Relaxed structures: amorphous Si67B28P5 oxide

A learned potential made each cell by melting and quenching, and DFT then relaxed it at 0 K.

A cell of the glass, with its volume free (B10O66P2Si23), relaxed in r2SCAN+rVV10:
101
Lattice="11.2615 0 0 0 11.2615 0 0 0 11.2615" pbc="T T T"
Si 0.422 0.748 0.11
Si 10.417 9.426 0.272
O 10.573 1.969 0.392
O 3.485 1.942 0.599
O 7.774 6.196 0.639
O 4.702 9.052 0.632
Si 1.711 5.88 0.735
O 9.043 9.836 1.043
Si 6.961 1.409 1.072
O 8.275 2.471 1.226
O 0.524 4.842 1.188
Si 3.804 10.279 1.162
O 5.703 2.285 1.384
O 0.238 9.056 1.414
O 0.924 0.304 1.6
P 9.701 2.129 1.636
B 4.399 1.63 1.69
O 4.686 0.178 1.788
O 7.29 0.187 2.096
O 2.289 6.543 2.092
Si 7.913 6.113 2.225
O 2.681 9.717 2.221
Si 1.122 10.092 2.301
Si 8.697 10.739 2.326
O 9.719 0.821 2.429
Si 10.785 4.791 2.438
O 9.488 5.728 2.39
O 10.243 3.222 2.529
O 6.909 4.97 2.773
O 4.206 5.384 2.918
O 3.893 2.093 2.966
O 7.524 7.499 3.001
B 3.13 6.215 3.131
Si 5.587 5.038 3.727
O 9.017 10.022 3.714
O 0.327 5.04 3.796
O 0.455 10.055 3.774
Si 4.713 2.112 4.333
O 5.847 9.183 4.302
O 5.536 3.567 4.426
O 2.878 6.76 4.354
Si 6.681 7.774 4.396
O 5.614 0.728 4.544
O 5.828 6.39 4.656
Si 10.354 9.98 4.66
O 3.568 10.423 5.043
Si 5.204 10.492 5.086
Si 11.063 5.324 5.297
O 9.649 6.124 5.253
O 10.268 8.632 5.53
O 7.724 7.912 5.624
O 3.766 2.204 5.664
O 10.303 11.227 5.687
Si 2.259 7.065 5.804
O 10.781 3.883 5.98
Si 9.225 7.498 6.018
O 1.9 8.62 5.959
O 0.908 6.197 6.058
Si 2.505 10.092 6.231
O 1.304 11.156 6.346
O 3.365 4.36 6.525
B 0.015 0.169 6.638
B 4.042 3.174 6.583
O 5.633 10.322 6.65
B 9.897 3.617 6.987
O 3.267 6.661 7.016
O 9.475 2.333 7.159
B 3.478 5.381 7.442
O 5.067 3.043 7.494
O 9.336 7.234 7.607
O 3.258 10.124 7.651
O 9.446 4.58 7.815
O 10.886 0.605 7.889
Si 4.779 10.552 8.02
B 9.813 1.411 8.09
B 5.517 1.982 8.192
O 4.769 0.873 8.399
Si 9.279 5.961 8.607
O 7.408 10.88 8.609
O 3.747 5.081 8.731
O 6.79 2.1 8.752
P 7.597 0.872 9.325
O 9.091 1.348 9.294
O 7.855 5.863 9.338
O 5.093 9.697 9.328
O 10.533 6.033 9.643
O 3.94 7.378 10.047
Si 4.039 5.76 10.157
B 10.999 7.043 10.426
O 6.502 7.852 10.399
Si 5.039 8.527 10.398
O 1.592 1.426 10.526
O 5.561 5.399 10.615
Si 6.913 6.307 10.557
O 10.209 8.166 10.562
O 10.912 10.748 10.722
O 7.204 0.817 10.832
B 2.801 1.052 11.147
O 0.942 6.956 11.058
O 3.035 10.943 11.131
O 2.915 5.198 11.176

A cell of the glass, with its volume free (B10O68P2Si24), relaxed in r2SCAN+rVV10:
104
Lattice="11.4772 0 0 0 11.4772 0 0 0 11.4772" pbc="T T T"
O 3.457 1.287 0.253
Si 11.175 2.374 0.262
O 0.88 1.278 0.512
O 1.362 9.297 0.68
O 5.387 6.174 0.887
O 3.654 10.602 0.984
O 3.652 8.07 1.208
O 8.33 10.16 1.182
B 3.86 0.428 1.283
O 10.784 6.08 1.374
Si 2.755 9.37 1.522
O 10.262 2.625 1.552
Si 4.557 6.997 2
O 9.754 0.488 2.403
B 9.54 1.849 2.423
O 1.311 6.791 2.429
B 11.374 6.772 2.397
O 4.397 0.832 2.464
Si 8.611 10.819 2.63
B 2.19 5.85 2.82
O 3.543 5.998 2.784
O 5.584 7.695 3.039
O 2.546 9.672 3.078
O 8.586 2.406 3.238
O 1.679 4.633 3.27
O 10.624 7.41 3.279
O 7.379 0.105 3.366
O 3.603 3.052 3.507
O 9.035 9.609 3.574
Si 4.493 1.708 3.821
O 6.023 2.137 4.132
Si 7.528 1.53 4.152
P 2.267 3.528 4.182
O 0.583 9.062 4.214
B 1.907 9.064 4.156
O 1.298 2.466 4.429
B 11.171 7.974 4.513
Si 6.068 7.583 4.583
O 7.637 7.969 4.766
O 5.84 6.024 4.993
P 8.725 9.112 5.036
O 2.79 8.521 5.081
O 3.87 1.037 5.164
O 0.374 6.921 5.231
O 2.794 4.3 5.44
O 10.043 8.441 5.4
O 5.149 8.508 5.533
B 3.908 9.065 5.637
O 8.12 1.481 5.665
O 1.504 0.045 5.969
O 8.229 10.13 5.959
O 10.652 0.616 6.085
B 6.067 5.342 6.145
Si 3.093 0.161 6.296
B 0.496 0.899 6.304
O 0.325 4.673 6.413
O 3.81 10.216 6.384
O 5.245 4.279 6.482
O 9.605 6.061 6.514
Si 11.228 6.201 6.485
Si 9.357 1.412 6.706
Si 3.672 4.357 6.789
O 9.885 2.951 6.967
O 7.032 5.711 7.007
O 0.838 2.032 7.068
Si 11.408 3.384 7.262
O 3.345 5.717 7.593
Si 8.458 6.095 7.62
O 3.169 0.795 7.828
O 3.227 3.167 7.794
O 0.187 6.935 7.867
O 9.021 0.925 8.232
B 2.819 1.997 8.292
O 8.333 7.496 8.425
O 8.829 4.985 8.728
O 0.302 3.843 8.778
Si 3.279 6.023 9.187
Si 0.696 7.331 9.322
O 2.319 7.287 9.411
O 2.137 2.142 9.644
Si 8.975 1.522 9.741
O 0.285 8.832 9.738
O 4.733 6.226 9.782
O 8.003 2.797 9.858
Si 1.373 3.762 9.942
O 2.611 4.747 9.96
Si 8.205 7.943 9.973
Si 8.287 4.357 10.1
O 8.505 9.504 10.07
O 10.439 1.94 10.35
O 1.633 11.059 10.258
O 0.108 6.227 10.364
O 6.909 5.014 10.599
O 6.729 7.645 10.568
O 8.413 0.453 10.795
Si 2.072 0.971 10.944
Si 5.934 6.271 10.855
O 9.262 7.195 10.945
Si 0.594 9.926 10.88
O 9.508 4.61 11.148
Si 9 10.494 11.224
Si 10.3 6.024 11.348
O 10.627 10.524 11.302
O 0.659 3.655 11.368

A cell of the glass, with its volume free (B10O68P2Si24), relaxed in r2SCAN+rVV10:
104
Lattice="11.3702 0 0 0 11.3702 0 0 0 11.3702" pbc="T T T"
O 5.523 9.343 0.203
O 6.125 4.893 0.361
B 5.391 6.036 0.361
O 1.945 5.557 0.468
O 5.538 2.31 0.573
O 10.272 2.186 0.926
O 0.863 7.918 0.99
O 8.544 9.051 1.228
O 2.987 2.021 1.502
O 4.539 11.361 1.487
Si 4.545 1.597 1.642
O 5.261 6.629 1.587
B 1.759 5.107 1.723
Si 5.38 10.009 1.674
B 8.144 10.163 1.923
O 0.406 0.245 2.096
B 2.209 2.944 2.11
Si 11.081 1.706 2.219
O 6.84 10.399 2.236
O 2.658 4.25 2.27
O 0.494 5.389 2.324
O 9.059 11.063 2.337
Si 1.559 8.128 2.435
O 0.921 2.743 2.481
O 2.861 7.17 2.504
Si 4.455 7.367 2.737
O 4.747 8.95 2.707
O 1.91 9.634 2.773
O 4.959 1.969 3.147
Si 1.048 10.864 3.379
O 10.109 1.685 3.523
O 7.5 1.461 3.62
P 11.344 6.06 3.602
O 0.578 7.484 3.593
Si 8.87 0.644 3.661
O 9.846 6.077 3.674
O 2.015 0.497 4.192
O 4.848 6.683 4.173
Si 6.118 1.972 4.253
O 9.56 8.344 4.436
O 11.334 10.253 4.38
O 6.28 3.519 4.688
O 0.542 5.316 4.828
O 8.907 10.979 4.905
O 7.918 5.567 5.076
Si 8.964 6.9 5.106
Si 9.977 9.755 5.105
B 2.057 1.335 5.263
O 5.727 0.98 5.486
P 4.253 6.933 5.609
O 0.991 2.09 5.679
Si 7.336 4.222 5.699
O 3.427 8.134 5.7
O 3.206 1.493 5.95
O 7.849 7.844 5.908
O 8.521 3.109 5.978
O 3.506 5.588 5.958
O 10.056 6.453 6.295
Si 11.324 5.502 6.398
Si 4.566 1.013 6.627
O 5.487 6.871 6.556
O 10.284 9.633 6.675
B 8.588 2.226 7.023
O 11.092 4.007 6.977
Si 6.747 7.809 7.028
Si 0.903 2.872 7.109
O 6.533 4.34 7.132
O 9.675 1.418 7.16
O 1.201 6.142 7.209
Si 2.618 5.335 7.329
O 6.214 9.306 7.266
O 2.249 3.758 7.445
O 4.259 10.974 7.369
O 4.978 2.163 7.682
O 7.592 2.121 7.961
B 10.154 9.668 8.019
Si 6.259 3.049 8.093
Si 5.014 9.828 8.212
O 0.57 1.785 8.275
O 7.359 7.233 8.415
Si 10.487 1.048 8.518
O 3.47 5.914 8.553
O 4.231 8.498 8.748
O 9.714 8.547 8.68
O 10.514 10.807 8.722
O 9.425 5.826 9.147
Si 8.781 7.329 9.182
Si 3.766 7.168 9.547
O 5.623 10.555 9.528
O 6.023 3.476 9.609
O 9.801 1.743 9.802
B 10.364 5.443 10.072
O 2.352 7.559 10.24
O 11.316 6.388 10.371
O 7.6 9.718 10.508
B 6.249 9.889 10.532
O 10.359 4.208 10.641
O 4.854 6.614 10.608
O 8.539 7.564 10.783
Si 9.582 2.812 10.986
Si 6.434 3.42 11.159
Si 1.24 6.874 11.171
O 8.013 3.073 11.288
B 8.232 8.771 11.317

A cell of the glass, with its volume free (B9O64PSi24), relaxed in r2SCAN+rVV10:
98
Lattice="11.1768 0 0 0 11.1768 0 0 0 11.1768" pbc="T T T"
O 4.876 7.458 0.303
Si 1.016 2.555 0.416
Si 5.66 8.862 0.427
B 8.049 7.532 0.478
Si 3.648 6.565 0.834
O 9.331 7.439 0.885
O 7.186 8.484 0.872
B 10.395 0.375 1.013
O 11.067 1.567 0.99
O 7.816 2.034 1.449
Si 7.961 3.635 1.431
O 4.907 9.752 1.527
O 9.437 4.185 1.747
O 2.582 7.448 1.733
O 1.476 3.341 1.772
O 5.479 0.843 1.968
O 4.047 5.64 2.151
B 4.817 10.856 2.32
O 10.275 10.996 2.279
O 6.922 4.375 2.435
Si 10.028 7.787 2.359
Si 7.016 1.038 2.45
O 0.067 8.842 2.527
O 7.619 10.724 2.501
O 10.524 6.342 2.888
B 11.143 10.172 2.923
B 0.896 2.984 2.984
Si 10.031 4.828 3.14
Si 3.205 6.728 3.093
O 8.815 8.374 3.242
O 1.154 1.757 3.511
O 4.119 10.79 3.493
O 0.044 3.858 3.634
Si 7.874 9.611 3.644
O 7.087 1.724 3.912
O 4.255 7.63 3.904
Si 7.161 4.89 3.981
O 6.466 8.937 4.045
O 0.659 10.655 4.002
O 2.133 6.156 4.13
O 8.779 4.839 4.197
O 6.581 6.362 4.179
B 0.82 0.794 4.42
Si 5.707 7.649 4.603
O 4.636 1.854 4.912
O 8.47 10.415 4.9
Si 4.283 0.247 4.977
O 6.374 3.944 5.036
Si 6.185 2.343 5.112
Si 1.951 6.215 5.729
O 5.564 10.773 5.74
O 0.787 1.075 5.769
O 3.004 11.054 5.849
O 0.406 6.557 6.094
O 5.485 7.679 6.214
B 8.661 10.073 6.214
O 2.308 4.739 6.332
O 2.888 7.347 6.429
O 6.723 1.784 6.542
O 9.702 9.268 6.524
Si 1.709 0.174 6.78
Si 6.438 0.231 6.964
O 0.969 9.975 7.16
O 7.784 10.543 7.155
Si 4.233 7.712 7.25
O 9.681 5.793 7.74
Si 11.139 6.509 7.664
Si 10.746 9.422 7.77
Si 1.909 4.368 7.868
O 0.842 3.179 7.971
O 4.159 9.126 8.019
O 2.195 0.891 8.15
O 5.557 0.179 8.313
O 11.042 7.937 8.342
B 9.045 4.824 8.408
O 4.449 6.579 8.397
O 1.126 5.686 8.453
O 3.318 4.185 8.684
O 9.521 3.645 8.793
O 7.684 5.097 8.769
O 10.039 10.306 8.864
Si 4.728 10.211 9.095
Si 10.92 2.88 9.151
O 10.634 1.354 9.327
Si 4.09 5.4 9.412
Si 2.151 0.472 9.747
B 10.639 11.134 9.851
O 5.585 4.985 10.041
O 3.54 10.834 9.977
O 5.746 9.504 10.137
O 0.886 10.741 10.088
P 7.091 5.195 10.169
O 0.323 3.574 10.522
O 3.18 5.764 10.699
O 2.185 1.772 10.758
O 7.507 6.534 10.762
O 7.597 4.064 11.055
O 9.904 10.972 11.099

A cell of the glass, with its volume free (B10O66P2Si23), relaxed in r2SCAN+rVV10:
101
Lattice="11.3671 0 0 0 11.3671 0 0 0 11.3671" pbc="T T T"
O 8.817 0.201 0.245
O 2.297 7.344 0.388
O 2.012 11.331 0.442
Si 0.358 0.157 0.529
O 6.155 8.319 0.638
O 3.566 4.279 0.701
Si 7.311 0.388 0.809
B 10.718 5.037 0.805
O 10.729 6.313 1.299
B 1.789 10.224 1.269
O 11.264 1.444 1.376
O 0.151 4.078 1.365
O 0.389 10.103 1.395
O 6.939 10.372 1.544
B 6.382 9.158 1.694
O 7.217 1.552 1.903
Si 2.584 7.795 1.885
O 2.701 9.423 1.855
Si 3.521 3.369 2.014
O 2.149 2.535 2.082
Si 0.544 2.715 2.118
O 4.781 2.417 2.213
O 4.02 7.219 2.342
Si 11.205 6.768 2.78
O 1.379 7.25 2.808
Si 6.148 2.029 3.019
O 6.09 8.741 2.98
O 3.453 4.404 3.316
O 10.227 7.927 3.359
Si 4.924 7.815 3.549
O 0.046 2.696 3.646
O 6.734 3.341 3.709
O 11.013 5.507 3.776
O 5.766 0.82 4.038
O 8.585 4.551 4.461
O 3.784 8.401 4.634
O 8.472 0.179 4.714
O 5.376 6.661 4.663
B 7.378 3.942 4.769
P 3.251 4.373 4.839
B 8.44 10.331 4.834
Si 9.846 8.103 4.923
Si 9.96 5.177 4.987
O 8.488 9.028 4.985
Si 0.456 2.985 5.171
O 2.006 3.574 5.174
O 2.939 5.823 5.252
B 5.992 0.593 5.376
O 4.486 3.879 5.519
Si 4.018 7.04 5.537
O 9.63 6.658 5.63
O 11.003 8.974 5.631
O 10.796 4.05 5.826
O 5.968 10.642 5.849
O 0.609 1.608 5.966
O 6.867 3.956 6.004
O 6.143 1.598 6.256
Si 5.559 3.067 6.707
O 3.886 7.289 7.103
O 1.784 8.916 7.106
Si 0.235 9.328 7.078
O 4.094 2.379 7.337
Si 5.771 10.028 7.329
O 6.478 8.559 7.4
O 0.093 10.873 7.43
Si 0.53 1.056 7.488
O 0.422 6.225 7.65
O 4.183 9.798 7.674
Si 3.166 8.562 7.83
O 6.349 6.28 8.031
O 10.718 1.872 8.168
O 5.995 3.647 8.204
O 10.71 8.471 8.179
O 1.907 1.269 8.28
B 6.364 7.597 8.375
O 6.342 10.982 8.513
P 11.026 6.996 8.628
Si 3.369 1.874 8.66
O 9.595 3.83 8.705
B 9.832 2.51 8.933
Si 6.232 4.99 9.035
O 9.64 6.435 9.081
O 2.876 8.089 9.343
O 4.134 0.703 9.473
Si 9.163 4.99 9.735
O 6.261 7.892 9.713
O 3.196 3.064 9.753
O 9.166 1.848 9.946
O 7.58 4.995 9.942
Si 5.458 11.277 9.855
O 2.417 5.489 9.98
O 0.432 7.208 9.982
O 4.983 5.117 10.058
Si 2.041 7.022 10.227
O 10.882 0.249 10.522
Si 3.569 4.452 10.45
O 5.108 9.835 10.529
B 9.597 0.771 10.657
B 5.844 8.698 10.721
O 6.331 0.727 10.936
O 9.936 4.726 11.115

A cell of the glass, with its volume free (B10O66P2Si23), relaxed in r2SCAN+rVV10:
101
Lattice="11.4632 0 0 0 11.4632 0 0 0 11.4632" pbc="T T T"
O 10.933 10.007 0.135
Si 4.489 3.342 0.296
O 8.806 2.347 0.386
O 2.361 6.27 0.541
O 11.401 7.489 0.591
O 8.881 8.212 0.772
O 3.875 2.055 1.075
B 9.421 3.02 1.202
O 7.652 6.195 1.151
B 5.29 8.038 1.163
O 4.378 4.634 1.254
Si 6.425 10.576 1.516
O 5.347 0.311 1.667
B 4.099 0.87 1.736
Si 3.503 5.928 1.658
O 4.436 7.216 1.815
O 5.688 9.169 1.815
O 10.133 3.69 2.05
Si 8.48 7.263 2.21
O 3.074 0.274 2.423
O 7.635 10.791 2.59
O 9.647 6.222 2.691
O 2.718 5.684 3.047
O 9.112 8.593 3.09
Si 10.333 4.893 3.163
O 7.108 7.173 3.247
B 2.074 11.281 3.23
O 0.471 5.086 3.275
B 1.427 6.058 3.33
O 1.859 9.926 3.339
O 1.112 7.358 3.606
Si 8.34 9.835 3.714
O 1.238 0.701 3.898
Si 1.452 8.733 4.372
O 9.744 4.322 4.557
P 6.723 7.731 4.645
O 5.151 7.919 4.565
O 7.143 9.255 4.665
O 9.356 10.582 4.732
O 0.123 9.124 5.212
Si 0.739 1.149 5.37
O 0.015 2.591 5.397
O 2.711 8.506 5.368
O 7.183 6.98 5.809
Si 4.154 7.97 5.839
Si 10.492 10.149 5.803
Si 10.486 3.78 5.882
O 11.236 0.083 6.128
O 2.077 1.214 6.281
O 4.082 6.441 6.375
O 11.348 5.025 6.505
O 9.421 3.255 6.984
O 4.69 8.946 7.039
O 9.852 9.481 7.181
B 11.221 6.003 7.446
O 0.646 7.058 7.431
B 3.867 6.06 7.656
Si 2.12 1.523 7.853
O 2.801 2.945 8.057
O 1.919 9.293 8.087
O 4.427 4.949 8.173
O 10.278 5.971 8.439
Si 1.716 7.71 8.436
O 0.63 1.659 8.467
O 3.047 6.816 8.454
O 2.89 0.298 8.586
Si 9.249 2.899 8.551
Si 5.192 9.013 8.574
O 9.773 1.38 8.848
O 5.296 2.582 8.769
Si 9.819 9.571 8.784
O 6.324 10.122 8.8
Si 4.031 3.569 8.873
O 5.715 7.552 9.008
O 7.784 3.264 9.082
Si 2.655 10.28 9.148
O 11.231 10.401 9.108
B 11.062 1.343 9.261
O 10.333 3.653 9.49
O 8.696 10.466 9.458
O 3.999 9.545 9.58
O 6.968 0.964 9.839
Si 6.552 2.493 9.791
O 9.993 8.318 9.823
Si 10.37 5.209 9.872
Si 7.209 10.869 9.925
O 1.341 7.76 10.005
O 7.065 6.164 10.303
B 6.129 7.15 10.257
O 3.594 3.673 10.436
O 0.375 5.396 10.534
P 0.219 10.793 10.529
O 11.371 0.828 10.594
O 1.732 10.517 10.552
O 9.252 5.599 10.948
O 6.013 3.088 11.215
Si 1.064 6.696 11.193
B 7.971 5.983 11.328
O 5.639 7.823 11.326
Si 10.229 8.434 11.458
O 6.978 10.47 11.461
